Relaxed structures: Fm-3m Al(100) on C2/m Al2O3(100)

4 cells of Al(100) on 2 of Al2O3(100), with [01-1] along [001]; the film is strained by +3.2% and −0.3% in the plane and −1.4% along its normal. The learned potential PET-MAD placed the film on the substrate, for up to three pairs of terminations. DFT then relaxed up to 6 Å on each side of the interface, with the rest of the substrate held and the rest of the film rigid, and the same atoms of each slab alone.

The strained slab of Fm-3m Al(100) alone (Al24), relaxed in r2SCAN+rVV10:
24
Lattice="0 5.6097 0 -5.8057 0 0 0 0 23.04" pbc="T T F"
Al -5.787 2.79 6.426
Al -2.884 2.79 6.426
Al -5.787 5.595 6.426
Al -2.884 5.595 6.426
Al -4.335 1.388 8.42
Al -1.433 1.388 8.42
Al -4.335 4.193 8.42
Al -1.433 4.193 8.42
Al -5.787 2.791 10.494
Al -2.884 2.791 10.494
Al -5.787 5.596 10.494
Al -2.884 5.596 10.494
Al -4.335 1.389 12.519
Al -1.432 1.389 12.519
Al -4.335 4.194 12.519
Al -1.432 4.194 12.519
Al -5.787 2.789 14.508
Al -2.884 2.789 14.508
Al -5.787 5.594 14.508
Al -2.884 5.594 14.508
Al -4.336 1.385 16.515
Al -1.433 1.385 16.515
Al -4.336 4.19 16.515
Al -1.433 4.19 16.515
